Relaxed structures from a DFT study of these cases:
- a single W adatom on monolayer MoS2
- a 2-atom W cluster on monolayer MoS2
- a 3-atom W cluster on monolayer MoS2
- a 4-atom W cluster on monolayer MoS2
- a 5-atom W cluster on monolayer MoS2
- a 6-atom W cluster on monolayer MoS2

They can include metastable forms and reference structures, such as a clean host or a free molecule. Learned potentials proposed many of the starting structures, and made any amorphous part.

A slab (Mo16S32W), relaxed in r2SCAN+rVV10:
49
Lattice="12.6896 0 0 6.3448 10.9895 0 0 0 21.6" pbc="T T F"
S 4.691 0.939 1.919
S 7.9 0.935 1.908
S 6.295 3.706 1.919
S 9.603 3.686 1.874
S 11.121 6.401 1.928
S 12.714 9.073 1.875
S 1.561 0.896 1.996
S 11.051 0.898 2.001
S 12.716 3.643 1.964
S 3.173 3.662 1.985
S 4.764 6.442 1.997
S 7.904 6.43 1.957
S 14.305 6.395 1.964
S 6.31 9.177 1.996
S 9.489 9.172 1.956
S 15.853 9.214 2
Mo 7.946 2.832 3.381
Mo 12.622 10.936 3.378
Mo 1.593 2.737 3.54
Mo 4.766 2.741 3.519
Mo 11.108 2.747 3.509
Mo 3.183 5.492 3.539
Mo 6.355 5.49 3.527
Mo 9.524 5.502 3.47
Mo 12.701 5.487 3.504
Mo 11.101 8.231 3.472
Mo 14.28 8.235 3.507
Mo 7.916 8.252 3.528
Mo 9.521 10.981 3.528
Mo 12.653 0.005 3.558
Mo 9.403 0.064 3.557
Mo 17.426 8.271 3.556
S 9.51 3.666 5.011
S 11.103 6.411 5.038
S 12.687 9.166 5.008
S 1.584 0.905 5.095
S 4.845 0.93 5.134
S 11.022 0.939 5.096
S 6.376 3.583 5.135
S 3.185 3.656 5.085
S 12.689 3.664 5.073
S 4.766 6.417 5.093
S 7.951 6.41 5.06
S 14.274 6.41 5.072
S 9.53 9.141 5.062
S 6.331 9.165 5.109
S 15.802 9.211 5.096
W 7.267 1.298 5.362
S 8.242 0.753 7.18

A slab (Mo16S32W, net moment 6 μB), relaxed in r2SCAN+rVV10:
49
Lattice="12.6896 0 0 6.3448 10.9895 0 0 0 21.6" pbc="T T F"
S 1.587 0.916 1.982
S 4.757 0.923 1.987
S 7.932 0.923 1.987
S 11.102 0.915 1.983
S 3.175 3.665 1.994
S 6.345 3.681 2.036
S 9.516 3.665 1.994
S 12.69 3.664 1.982
S 4.774 6.402 2.036
S 7.917 6.402 2.036
S 11.098 6.406 1.988
S 14.281 6.406 1.988
S 6.346 9.156 1.994
S 9.511 9.156 1.988
S 12.69 9.158 1.986
S 15.869 9.155 1.988
Mo 3.172 0 3.54
Mo 6.344 0.001 3.542
Mo 9.516 -0.001 3.54
Mo 12.689 0.005 3.54
Mo 11.107 2.744 3.54
Mo 14.271 2.745 3.541
Mo 12.689 5.495 3.54
Mo 11.102 8.241 3.541
Mo 14.277 8.241 3.542
Mo 4.743 2.739 3.556
Mo 7.946 2.739 3.556
Mo 6.345 5.495 3.587
Mo 9.531 5.485 3.557
Mo 15.847 5.486 3.557
Mo 7.93 8.259 3.557
Mo 17.449 8.259 3.556
S 1.584 0.917 5.095
S 4.755 0.899 5.102
S 7.936 0.899 5.101
S 11.105 0.917 5.096
S 3.155 3.653 5.109
S 9.535 3.652 5.109
S 12.69 3.66 5.095
S 11.12 6.415 5.102
S 14.26 6.415 5.102
S 6.344 9.179 5.109
S 9.53 9.17 5.102
S 12.69 9.158 5.094
S 15.85 9.17 5.102
S 6.345 3.579 5.201
S 4.686 6.453 5.201
S 8.004 6.453 5.201
W 6.345 5.495 6.577

A slab (Mo16S32W, net moment 4 μB), relaxed in r2SCAN+rVV10:
49
Lattice="12.6896 0 0 6.3448 10.9895 0 0 0 21.6" pbc="T T F"
S 1.594 0.925 1.98
S 4.757 0.915 1.994
S 7.911 0.9 1.973
S 11.097 0.9 1.955
S 12.692 3.639 1.986
S 3.165 3.692 2.025
S 6.321 3.653 1.973
S 9.496 3.651 1.952
S 4.724 6.405 2.002
S 7.914 6.413 1.954
S 11.084 6.424 1.986
S 12.71 9.137 2.026
S 15.84 9.131 2.003
S 6.339 9.155 1.971
S 9.529 9.16 1.981
S 14.246 6.393 2.115
Mo 9.515 0.002 3.522
Mo 12.688 0 3.523
Mo 7.917 2.739 3.522
Mo 11.072 2.725 3.513
Mo 12.607 5.447 3.527
Mo 6.345 5.492 3.522
Mo 9.482 5.478 3.513
Mo 4.766 8.247 3.547
Mo 7.93 8.241 3.523
Mo 9.511 10.986 3.54
Mo 1.597 2.739 3.554
Mo 4.754 2.746 3.556
Mo 3.192 5.499 3.619
Mo 11.102 8.256 3.554
Mo 14.289 8.256 3.619
Mo 12.686 10.986 3.556
S 1.58 0.897 5.094
S 4.751 0.911 5.103
S 7.933 0.92 5.087
S 11.095 0.907 5.075
S 3.176 3.642 5.135
S 12.656 3.576 5.147
S 6.349 3.663 5.087
S 9.495 3.651 5.07
S 4.829 6.419 5.11
S 7.919 6.408 5.074
S 11.011 6.425 5.147
S 6.357 9.165 5.087
S 9.498 9.162 5.094
S 12.673 9.171 5.135
S 15.904 9.215 5.11
S 14.66 6.632 5.512
W 12.86 5.594 6.263

A slab (Mo16S32W), relaxed in r2SCAN+rVV10:
49
Lattice="12.6896 0 0 6.3448 10.9895 0 0 0 21.6" pbc="T T F"
S 1.568 0.905 1.924
S 12.665 3.577 1.87
S 11.137 6.43 1.911
S 14.342 6.434 1.921
S 9.431 9.179 1.87
S 12.743 9.204 1.921
S 4.787 0.935 1.955
S 7.926 0.946 1.997
S 11.073 0.901 1.962
S 3.203 3.678 1.955
S 6.378 3.683 1.996
S 9.528 3.717 1.999
S 4.782 6.391 1.997
S 7.983 6.392 1.999
S 6.317 9.139 1.962
S 15.86 9.156 1.985
Mo 12.758 5.439 3.379
Mo 11.09 8.329 3.379
Mo 3.164 0.009 3.468
Mo 6.333 0 3.53
Mo 1.59 2.736 3.468
Mo 11.099 2.742 3.507
Mo 4.775 2.757 3.528
Mo 3.167 5.484 3.53
Mo 7.924 8.241 3.507
Mo 14.267 8.237 3.522
Mo 17.439 8.233 3.54
Mo 15.85 10.986 3.54
Mo 19.023 10.983 3.503
Mo 7.953 2.777 3.558
Mo 6.381 5.499 3.558
Mo 9.63 5.56 3.557
S 1.588 0.917 5.037
S 12.695 3.665 5.009
S 9.522 9.161 5.009
S 4.734 0.914 5.061
S 7.924 0.923 5.096
S 11.105 0.916 5.072
S 3.159 3.643 5.061
S 6.358 3.671 5.11
S 9.58 3.72 5.096
S 4.761 6.401 5.096
S 8.012 6.436 5.096
S 14.186 6.425 5.138
S 12.657 9.073 5.138
S 6.346 9.159 5.072
S 15.85 9.151 5.089
W 11.769 6.795 5.362
S 10.804 6.238 7.183

A slab (Mo16S32W, net moment 4 μB), relaxed in PBEsol:
49
Lattice="12.5632 0 0 6.2816 10.8801 0 0 0 21.3849" pbc="T T F"
S 4.707 0.917 1.945
S 7.856 0.897 1.926
S 11.01 0.894 1.94
S 9.439 3.615 1.925
S 12.581 3.615 1.937
S 11.004 6.349 1.922
S 9.411 9.066 1.945
S 12.567 9.066 1.937
S 1.571 0.904 1.955
S 3.146 3.647 1.974
S 6.281 3.626 1.965
S 4.738 6.332 2.042
S 7.856 6.35 1.963
S 14.161 6.342 1.955
S 6.264 9.048 1.98
S 15.724 9.044 1.96
Mo 6.284 0.002 3.493
Mo 9.424 0.001 3.492
Mo 1.575 2.718 3.517
Mo 4.7 2.719 3.516
Mo 7.881 2.704 3.491
Mo 11.005 2.712 3.495
Mo 6.33 5.416 3.515
Mo 9.454 5.423 3.487
Mo 12.564 5.437 3.487
Mo 7.852 8.17 3.519
Mo 10.994 8.158 3.492
Mo 14.13 8.162 3.508
Mo 6.285 10.875 3.52
Mo 9.429 10.877 3.505
Mo 15.691 5.441 3.558
Mo 17.264 8.165 3.566
S 11.01 6.345 5.047
S 1.578 0.903 5.07
S 4.716 0.893 5.063
S 7.86 0.896 5.051
S 10.992 0.908 5.059
S 6.312 3.549 5.13
S 3.139 3.613 5.095
S 9.441 3.617 5.05
S 12.562 3.628 5.057
S 7.951 6.363 5.126
S 14.081 6.352 5.071
S 6.294 9.072 5.098
S 9.441 9.072 5.063
S 12.556 9.071 5.055
S 15.67 9.107 5.075
S 4.366 6.534 5.419
W 6.15 5.528 6.253

A slab (Mo16S32W, net moment 4 μB), relaxed in rev-vdW-DF2:
49
Lattice="12.6803 0 0 6.3402 10.9815 0 0 0 21.5842" pbc="T T F"
S 4.751 0.902 1.943
S 3.151 3.65 1.942
S 14.252 6.409 1.943
S 1.566 0.902 1.96
S 7.93 0.924 1.967
S 11.094 0.914 1.978
S 6.341 3.647 1.98
S 9.504 3.686 2.005
S 12.659 3.651 1.96
S 4.745 6.413 1.98
S 11.063 6.401 1.985
S 6.359 9.133 2.005
S 9.49 9.126 1.985
S 12.676 9.148 1.959
S 15.86 9.151 1.967
S 7.898 6.39 2.08
Mo 3.168 0.002 3.521
Mo 6.338 0 3.524
Mo 4.725 2.725 3.515
Mo 14.252 2.738 3.523
Mo 6.278 5.455 3.538
Mo 12.681 5.488 3.521
Mo 15.818 5.474 3.516
Mo 11.101 8.239 3.544
Mo 14.264 8.234 3.524
Mo 15.845 10.978 3.538
Mo 7.935 2.739 3.551
Mo 11.091 2.744 3.552
Mo 9.523 5.495 3.606
Mo 7.936 8.245 3.606
Mo 17.435 8.248 3.55
Mo 19.017 10.979 3.552
S 1.587 0.918 5.098
S 4.746 0.904 5.088
S 7.92 0.897 5.105
S 11.088 0.911 5.112
S 3.151 3.649 5.086
S 9.511 3.643 5.141
S 12.684 3.66 5.098
S 11.158 6.413 5.117
S 14.251 6.403 5.088
S 6.325 9.161 5.141
S 9.547 9.202 5.117
S 12.69 9.157 5.098
S 15.833 9.155 5.105
S 6.308 3.571 5.164
S 4.662 6.422 5.164
S 8.287 6.615 5.495
W 6.491 5.578 6.287

A slab (Mo16S32W2), relaxed in r2SCAN+rVV10:
50
Lattice="12.6896 0 0 6.3448 10.9895 0 0 0 21.6" pbc="T T F"
S 1.585 0.916 1.991
S 4.759 0.939 2.035
S 7.932 0.916 1.992
S 11.104 0.916 1.986
S 3.193 3.652 2.035
S 6.325 3.652 2.035
S 9.513 3.66 1.99
S 12.694 3.66 1.99
S 4.759 6.412 1.992
S 7.927 6.408 1.99
S 11.103 6.41 1.987
S 14.281 6.409 1.989
S 6.345 9.159 1.986
S 9.517 9.163 1.99
S 12.691 9.163 1.989
S 15.861 9.157 1.986
Mo 11.103 2.746 3.542
Mo 9.515 5.494 3.543
Mo 12.69 5.495 3.543
Mo 7.93 8.242 3.542
Mo 11.103 8.242 3.543
Mo 14.276 8.242 3.543
Mo 17.448 8.246 3.544
Mo 15.865 10.987 3.544
Mo 19.032 10.988 3.544
Mo 4.758 2.747 3.609
Mo 7.941 2.733 3.553
Mo 14.264 2.733 3.552
Mo 6.337 5.511 3.553
Mo 15.868 5.512 3.553
Mo 9.499 10.987 3.552
Mo 12.707 10.987 3.553
S 1.574 0.909 5.113
S 7.944 0.908 5.114
S 11.104 0.914 5.099
S 9.53 3.664 5.101
S 12.677 3.665 5.1
S 4.758 6.426 5.114
S 7.938 6.422 5.101
S 11.104 6.411 5.096
S 14.268 6.422 5.101
S 9.513 9.146 5.099
S 12.695 9.145 5.101
S 6.343 9.159 5.099
S 15.864 9.159 5.1
S 4.76 0.833 5.181
S 3.102 3.705 5.181
S 6.416 3.704 5.182
W 4.759 2.747 6.635
W 4.777 2.747 8.854

A slab (Mo16S32W2), relaxed in r2SCAN+rVV10:
50
Lattice="12.6896 0 0 6.3448 10.9895 0 0 0 21.6" pbc="T T F"
S 1.582 0.908 1.997
S 4.752 0.902 1.973
S 7.951 0.931 1.986
S 11.124 0.927 2.006
S 6.347 3.637 1.966
S 3.157 3.654 1.967
S 9.521 3.686 2.024
S 12.681 3.663 1.997
S 4.737 6.426 1.966
S 7.923 6.406 2.045
S 11.103 6.415 2.008
S 14.26 6.412 1.973
S 6.367 9.15 2.024
S 9.521 9.156 2.008
S 12.703 9.166 1.961
S 15.886 9.168 1.986
Mo 6.357 0.008 3.527
Mo 9.53 0.007 3.547
Mo 1.586 2.747 3.546
Mo 4.749 2.735 3.52
Mo 6.268 5.451 3.541
Mo 15.846 5.492 3.52
Mo 14.289 8.249 3.527
Mo 11.12 8.252 3.528
Mo 0.011 0.008 3.569
Mo 3.173 0.013 3.554
Mo 7.925 2.751 3.556
Mo 11.115 2.753 3.569
Mo 9.538 5.515 3.554
Mo 12.702 5.489 3.554
Mo 4.758 8.235 3.556
Mo 7.959 8.251 3.554
S 1.596 0.928 5.115
S 4.773 0.924 5.087
S 7.935 0.914 5.098
S 11.105 0.917 5.119
S 6.305 3.619 5.095
S 3.172 3.663 5.083
S 12.705 3.665 5.115
S 4.701 6.398 5.095
S 14.29 6.419 5.087
S 12.72 9.175 5.073
S 15.862 9.163 5.098
S 9.514 3.679 5.154
S 11.197 6.488 5.209
S 6.357 9.148 5.154
S 9.632 9.2 5.209
S 7.66 6.254 5.259
W 9.419 5.875 6.546
W 8.211 7.967 6.546

A slab (Mo16S32W2), relaxed in r2SCAN+rVV10:
50
Lattice="12.6896 0 0 6.3448 10.9895 0 0 0 21.6" pbc="T T F"
S 1.585 0.922 1.988
S 4.761 0.917 1.984
S 7.929 0.917 1.984
S 11.105 0.922 1.988
S 3.173 3.663 1.99
S 6.345 3.661 1.984
S 9.516 3.663 1.991
S 12.69 3.686 2.038
S 4.753 6.409 1.988
S 7.937 6.408 1.988
S 11.123 6.399 2.038
S 14.256 6.399 2.038
S 6.345 9.158 1.988
S 9.522 9.154 1.988
S 12.69 9.159 1.991
S 15.858 9.154 1.988
Mo 0 0.001 3.543
Mo 3.173 0.001 3.539
Mo 6.345 0.003 3.545
Mo 9.516 0.001 3.538
Mo 4.761 2.746 3.544
Mo 7.928 2.746 3.545
Mo 6.345 5.494 3.539
Mo 4.757 8.241 3.544
Mo 7.932 8.241 3.543
Mo 1.605 2.745 3.553
Mo 11.085 2.745 3.553
Mo 3.183 5.48 3.553
Mo 9.507 5.48 3.553
Mo 12.689 5.495 3.611
Mo 11.111 8.259 3.553
Mo 14.268 8.259 3.554
S 1.593 0.903 5.1
S 4.759 0.916 5.098
S 7.931 0.916 5.098
S 11.096 0.903 5.1
S 3.185 3.656 5.115
S 6.345 3.663 5.098
S 9.505 3.656 5.115
S 4.773 6.41 5.1
S 7.917 6.41 5.1
S 6.345 9.158 5.097
S 9.51 9.17 5.1
S 12.69 9.173 5.115
S 15.869 9.171 5.1
S 12.689 3.581 5.185
S 11.031 6.452 5.188
S 14.347 6.452 5.186
W 12.687 5.498 6.636
W 12.649 5.548 8.857

A slab (Mo16S32W2), relaxed in r2SCAN+rVV10:
50
Lattice="12.6896 0 0 6.3448 10.9895 0 0 0 21.6" pbc="T T F"
S 1.604 0.905 2.038
S 4.74 0.903 2.035
S 7.925 0.913 1.99
S 11.109 0.914 1.989
S 3.17 3.664 1.99
S 6.341 3.66 1.987
S 9.517 3.663 1.988
S 12.694 3.66 1.99
S 4.756 6.412 1.985
S 7.932 6.415 1.987
S 11.103 6.417 1.99
S 14.277 6.412 1.986
S 6.343 9.159 1.99
S 9.519 9.181 2.035
S 12.691 9.158 1.992
S 15.862 9.156 1.985
Mo 9.517 -0.001 3.54
Mo 7.929 2.747 3.544
Mo 11.104 2.747 3.544
Mo 4.752 2.764 3.549
Mo 6.343 5.495 3.539
Mo 9.517 5.496 3.544
Mo 12.69 5.495 3.541
Mo 15.861 5.498 3.545
Mo 7.913 8.24 3.549
Mo 14.279 8.24 3.545
Mo 17.445 8.241 3.545
Mo 3.174 -0.001 3.608
Mo 14.282 2.765 3.555
Mo 11.122 8.242 3.556
Mo 12.699 10.974 3.556
Mo 19.022 10.976 3.555
S 7.946 0.916 5.101
S 11.089 0.916 5.101
S 3.174 3.677 5.113
S 6.351 3.675 5.1
S 9.516 3.664 5.097
S 12.682 3.675 5.101
S 4.758 6.411 5.098
S 7.924 6.399 5.1
S 11.11 6.398 5.102
S 14.277 6.411 5.1
S 6.334 9.149 5.113
S 12.704 9.15 5.117
S 15.862 9.158 5.099
S 1.52 0.954 5.172
S 4.831 0.958 5.188
S 9.517 9.075 5.188
W 9.561 10.964 6.644
W 10.074 10.668 8.783

A slab (Mo16S32W2), relaxed in r2SCAN+rVV10:
50
Lattice="12.6896 0 0 6.3448 10.9895 0 0 0 21.6" pbc="T T F"
S 4.772 6.354 1.887
S 7.935 6.405 1.947
S 11.099 6.405 1.947
S 14.263 6.355 1.888
S 6.398 9.227 1.882
S 9.517 9.181 1.932
S 12.636 9.227 1.883
S 15.862 9.165 1.883
S 1.589 0.947 1.954
S 4.755 0.947 1.954
S 7.954 0.896 1.992
S 11.08 0.897 1.993
S 3.173 3.655 1.957
S 6.367 3.658 1.972
S 9.517 3.66 1.957
S 12.668 3.659 1.972
Mo 4.8 8.226 3.361
Mo 14.235 8.227 3.362
Mo 0.015 0 3.516
Mo 3.172 0.015 3.504
Mo 6.329 -0.001 3.517
Mo 4.764 2.76 3.521
Mo 7.968 2.751 3.523
Mo 11.066 2.752 3.523
Mo 14.27 2.76 3.52
Mo 6.348 5.508 3.505
Mo 9.517 5.496 3.516
Mo 12.687 5.509 3.505
Mo 15.862 5.51 3.473
Mo 7.934 8.257 3.478
Mo 11.1 8.257 3.478
Mo 15.862 10.897 3.539
S 4.713 6.493 5.05
S 6.296 9.152 5.013
S 9.517 9.162 5.048
S 12.736 9.152 5.013
S 1.597 0.924 5.068
S 4.748 0.923 5.069
S 7.942 0.856 5.111
S 11.092 0.857 5.111
S 3.172 3.697 5.057
S 6.358 3.68 5.067
S 9.517 3.672 5.103
S 12.676 3.68 5.067
S 7.93 6.436 5.052
S 11.104 6.435 5.052
S 14.323 6.494 5.051
W 15.864 8.609 5.421
W 15.863 10.661 6.469
S 15.864 8.933 7.888

A slab (Mo16S32W2), relaxed in PBEsol:
50
Lattice="12.5632 0 0 6.2816 10.8801 0 0 0 21.3849" pbc="T T F"
S 6.264 3.566 1.843
S 9.441 3.566 1.843
S 4.656 6.417 1.843
S 7.852 6.357 1.838
S 11.048 6.416 1.844
S 1.571 0.903 1.922
S 4.687 0.901 1.936
S 7.852 0.895 1.917
S 11.016 0.903 1.936
S 3.135 3.619 1.912
S 12.568 3.621 1.913
S 14.132 6.368 1.896
S 12.566 9.097 1.915
S 15.702 9.096 1.916
S 6.309 9.046 1.956
S 9.395 9.046 1.956
Mo 6.242 5.422 3.317
Mo 9.462 5.422 3.318
Mo 7.852 2.739 3.43
Mo 12.564 5.456 3.446
Mo 15.703 5.456 3.443
Mo 0.036 0.003 3.491
Mo 3.105 0.003 3.493
Mo 6.275 0.013 3.485
Mo 9.429 0.012 3.485
Mo 1.57 2.72 3.485
Mo 4.71 2.734 3.471
Mo 10.994 2.734 3.473
Mo 7.852 8.063 3.506
Mo 11.007 8.159 3.481
Mo 14.134 8.175 3.468
Mo 17.261 8.159 3.481
S 4.699 0.925 5.036
S 7.852 0.945 5.02
S 11.005 0.924 5.036
S 3.142 3.653 5.021
S 6.331 3.713 5.011
S 9.372 3.713 5.012
S 12.562 3.652 5.023
S 4.771 6.338 4.981
S 10.931 6.339 4.981
S 14.135 6.351 5.016
S 12.575 9.073 5.035
S 15.693 9.073 5.035
S 1.57 0.915 5.074
S 6.293 9.011 5.072
S 9.413 9.009 5.073
W 7.852 5.792 5.397
W 7.852 7.844 6.445
S 7.853 6.132 7.872

A slab (Mo16S32W2), relaxed in rev-vdW-DF2:
50
Lattice="12.6803 0 0 6.3402 10.9815 0 0 0 21.5842" pbc="T T F"
S 1.585 0.912 1.941
S 7.925 0.906 1.942
S 6.326 3.605 1.871
S 9.524 3.605 1.871
S 3.166 3.655 1.932
S 12.684 3.655 1.931
S 7.925 6.414 1.867
S 14.267 6.429 1.917
S 4.702 6.473 1.868
S 11.147 6.474 1.867
S 12.682 9.181 1.938
S 15.849 9.181 1.938
S 4.732 0.91 1.956
S 11.118 0.91 1.956
S 6.366 9.131 1.979
S 9.484 9.131 1.979
Mo 6.3 5.475 3.358
Mo 9.55 5.475 3.359
Mo 0.037 0.005 3.52
Mo 3.133 0.005 3.521
Mo 6.334 0.012 3.516
Mo 9.517 0.012 3.516
Mo 1.585 2.746 3.513
Mo 4.753 2.759 3.501
Mo 7.925 2.763 3.469
Mo 11.097 2.76 3.5
Mo 12.683 5.506 3.473
Mo 15.848 5.506 3.476
Mo 7.925 8.14 3.54
Mo 11.11 8.234 3.513
Mo 17.421 8.234 3.513
Mo 14.265 8.251 3.499
S 4.806 6.398 5.024
S 11.046 6.398 5.023
S 1.585 0.925 5.112
S 4.743 0.932 5.076
S 7.925 0.949 5.064
S 11.108 0.933 5.076
S 3.171 3.685 5.061
S 6.385 3.741 5.059
S 9.465 3.741 5.059
S 12.679 3.687 5.06
S 14.264 6.411 5.056
S 6.349 9.096 5.115
S 9.502 9.095 5.116
S 12.691 9.158 5.077
S 15.84 9.158 5.077
W 7.926 5.857 5.437
W 7.926 7.911 6.502
S 7.927 6.192 7.937

A slab (Mo16S32W2), relaxed in PBEsol:
50
Lattice="12.5632 0 0 6.2816 10.8801 0 0 0 21.3849" pbc="T T F"
S 1.57 0.912 1.95
S 4.714 0.908 1.949
S 7.849 0.908 1.949
S 10.993 0.912 1.95
S 6.282 3.623 1.949
S 4.707 6.345 1.95
S 7.857 6.345 1.95
S 6.282 9.067 1.949
S 9.426 9.064 1.95
S 3.143 3.626 1.952
S 9.421 3.626 1.952
S 12.563 3.651 1.999
S 11.014 6.335 1.999
S 14.112 6.335 1.999
S 12.563 9.069 1.952
S 15.7 9.064 1.95
Mo 0 0.002 3.507
Mo 3.142 0.001 3.504
Mo 6.282 0.002 3.513
Mo 9.421 0.001 3.504
Mo 1.588 2.72 3.517
Mo 4.713 2.719 3.512
Mo 7.851 2.719 3.513
Mo 10.975 2.72 3.517
Mo 3.15 5.425 3.517
Mo 6.282 5.439 3.503
Mo 9.414 5.425 3.517
Mo 7.854 8.159 3.507
Mo 11.002 8.175 3.517
Mo 14.124 8.175 3.517
Mo 17.272 8.159 3.507
Mo 12.563 5.44 3.577
S 1.577 0.895 5.067
S 4.71 0.906 5.068
S 7.853 0.906 5.068
S 10.986 0.895 5.067
S 12.563 3.544 5.149
S 3.148 3.623 5.083
S 6.282 3.628 5.068
S 9.415 3.623 5.084
S 4.724 6.346 5.067
S 7.839 6.346 5.067
S 14.206 6.388 5.149
S 6.282 9.067 5.063
S 9.416 9.079 5.067
S 12.563 9.075 5.084
S 15.71 9.079 5.067
S 10.92 6.389 5.15
W 12.561 5.442 6.614
W 12.538 5.466 8.757

A slab (Mo16S32W2), relaxed in rev-vdW-DF2:
50
Lattice="12.6803 0 0 6.3402 10.9815 0 0 0 21.5842" pbc="T T F"
S 1.583 0.919 1.975
S 4.757 0.916 1.972
S 7.923 0.916 1.972
S 11.097 0.919 1.975
S 3.172 3.659 1.974
S 6.34 3.658 1.972
S 9.508 3.659 1.974
S 12.68 3.682 2.02
S 4.751 6.405 1.974
S 7.929 6.405 1.974
S 11.114 6.395 2.02
S 14.247 6.396 2.02
S 9.513 9.148 1.975
S 15.848 9.148 1.975
S 6.34 9.151 1.976
S 12.681 9.154 1.974
Mo 3.171 0.001 3.538
Mo 6.34 0.002 3.545
Mo 9.509 0.001 3.538
Mo 12.68 0.003 3.543
Mo 1.604 2.745 3.548
Mo 4.757 2.744 3.544
Mo 7.923 2.744 3.544
Mo 11.077 2.745 3.549
Mo 3.18 5.475 3.548
Mo 6.34 5.489 3.538
Mo 9.501 5.475 3.549
Mo 7.928 8.235 3.543
Mo 17.433 8.235 3.543
Mo 11.105 8.252 3.549
Mo 14.256 8.252 3.549
Mo 12.68 5.491 3.604
S 1.593 0.906 5.11
S 4.755 0.915 5.11
S 7.925 0.915 5.11
S 11.087 0.906 5.111
S 3.179 3.656 5.124
S 6.34 3.66 5.11
S 9.501 3.656 5.125
S 4.767 6.403 5.11
S 7.913 6.403 5.11
S 6.34 9.151 5.108
S 9.506 9.163 5.11
S 12.68 9.161 5.125
S 15.855 9.163 5.111
S 12.68 3.582 5.188
S 11.026 6.446 5.19
S 14.334 6.445 5.189
W 12.678 5.493 6.684
W 12.65 5.523 8.836

A slab (Mo16S32W3, net moment 2 μB), relaxed in r2SCAN+rVV10:
51
Lattice="12.6896 0 0 6.3448 10.9895 0 0 0 21.6" pbc="T T F"
S 1.598 0.935 1.99
S 4.776 0.923 2.019
S 7.932 0.922 2.028
S 11.086 0.924 2.01
S 3.205 3.663 1.976
S 6.351 3.659 2.029
S 9.511 3.659 2.027
S 12.662 3.664 1.968
S 4.777 6.385 1.976
S 7.932 6.388 2.017
S 11.091 6.385 1.973
S 14.278 6.411 1.973
S 6.328 9.142 1.983
S 9.52 9.155 1.996
S 12.708 9.186 1.971
S 15.846 9.185 1.974
Mo 3.187 0.009 3.534
Mo 12.676 0.008 3.506
Mo 14.268 2.796 3.521
Mo 3.176 5.494 3.531
Mo 12.689 5.493 3.529
Mo 7.92 8.22 3.528
Mo 11.141 8.223 3.512
Mo 14.275 8.244 3.532
Mo 17.407 8.225 3.523
Mo 7.932 2.747 3.592
Mo 4.755 2.753 3.577
Mo 11.11 2.754 3.569
Mo 6.34 5.492 3.577
Mo 9.529 5.495 3.573
Mo 12.695 10.98 3.576
Mo 15.859 10.984 3.575
S 7.932 0.906 5.135
S 1.574 1.032 5.118
S 3.161 3.688 5.103
S 6.338 3.665 5.136
S 9.53 3.668 5.132
S 12.696 3.691 5.11
S 4.733 6.409 5.106
S 11.133 6.41 5.103
S 14.277 6.409 5.078
S 6.249 9.112 5.106
S 9.614 9.09 5.132
S 12.703 9.134 5.104
S 15.844 9.137 5.107
S 4.756 0.914 5.169
S 11.101 0.923 5.18
S 7.935 6.405 5.171
W 7.907 8.62 6.623
W 6.652 10.811 6.61
W 9.179 10.802 6.621

A slab (Mo16S32W3), relaxed in r2SCAN+rVV10:
51
Lattice="12.6896 0 0 6.3448 10.9895 0 0 0 21.6" pbc="T T F"
S 1.583 0.919 1.983
S 4.753 0.929 1.997
S 7.944 0.937 2.035
S 11.115 0.923 1.986
S 3.164 3.669 1.986
S 6.345 3.671 2.003
S 9.507 3.662 2.029
S 12.675 3.663 2
S 4.75 6.408 1.981
S 7.942 6.416 1.984
S 11.098 6.414 2.001
S 14.266 6.411 1.998
S 15.857 9.142 1.974
S 6.348 9.161 1.983
S 9.523 9.161 1.988
S 12.694 9.153 1.986
Mo 0.003 0.002 3.546
Mo 3.156 -0.001 3.539
Mo 14.269 2.747 3.545
Mo 4.752 2.762 3.541
Mo 6.348 5.518 3.537
Mo 15.857 5.497 3.549
Mo 4.759 8.237 3.534
Mo 7.933 8.245 3.543
Mo 12.69 10.977 3.536
Mo 15.906 10.962 3.538
Mo 11.105 2.725 3.563
Mo 7.91 2.775 3.561
Mo 9.504 5.514 3.557
Mo 12.682 5.495 3.556
Mo 11.107 8.25 3.554
Mo 14.276 8.245 3.551
S 1.583 0.916 5.104
S 4.771 0.915 5.108
S 11.116 0.899 5.115
S 3.158 3.664 5.102
S 12.691 3.659 5.108
S 4.755 6.418 5.097
S 7.921 6.427 5.112
S 11.101 6.422 5.11
S 14.272 6.414 5.106
S 15.884 9.138 5.104
S 6.345 9.155 5.093
S 9.511 9.162 5.102
S 12.691 9.169 5.121
S 6.282 3.723 5.19
S 9.539 3.684 5.168
S 8.009 0.742 5.259
W 7.834 2.63 6.553
W 5.524 1.833 7.212
W 7.226 0.464 7.498

A slab (Mo16S32W3, net moment 6 μB), relaxed in r2SCAN+rVV10:
51
Lattice="12.6896 0 0 6.3448 10.9895 0 0 0 21.6" pbc="T T F"
S 1.587 0.915 2.014
S 4.771 0.944 1.966
S 7.919 0.944 1.966
S 11.102 0.915 2.013
S 3.184 3.67 2.009
S 6.344 3.668 2.015
S 9.505 3.671 2.009
S 12.689 3.664 2.014
S 4.762 6.408 2.015
S 7.927 6.408 2.015
S 11.073 6.407 1.966
S 14.306 6.407 1.966
S 6.345 9.143 2.009
S 9.499 9.134 1.966
S 15.881 9.134 1.966
S 12.69 9.158 1.954
Mo 6.345 0.003 3.517
Mo 1.6 2.756 3.521
Mo 11.088 2.756 3.52
Mo 12.69 5.554 3.527
Mo 11.101 8.241 3.517
Mo 14.278 8.241 3.517
Mo 6.345 10.972 3.52
Mo 9.569 10.961 3.527
Mo 15.811 10.96 3.527
Mo 4.761 2.742 3.567
Mo 7.928 2.742 3.567
Mo 6.345 5.495 3.573
Mo 9.52 5.5 3.567
Mo 15.859 5.5 3.567
Mo 7.937 8.242 3.567
Mo 17.443 8.242 3.567
S 4.791 0.897 5.096
S 7.899 0.898 5.096
S 6.345 3.659 5.122
S 4.755 6.412 5.123
S 7.935 6.412 5.123
S 11.104 6.448 5.095
S 14.276 6.448 5.096
S 9.55 9.14 5.095
S 15.83 9.14 5.096
S 12.69 9.158 5.064
S 1.777 0.804 5.214
S 10.914 0.806 5.209
S 3.16 3.656 5.162
S 9.529 3.657 5.162
S 12.689 3.884 5.213
S 6.345 9.171 5.162
W 12.687 0.304 6.508
W 11.367 2.593 6.507
W 14.008 2.592 6.509
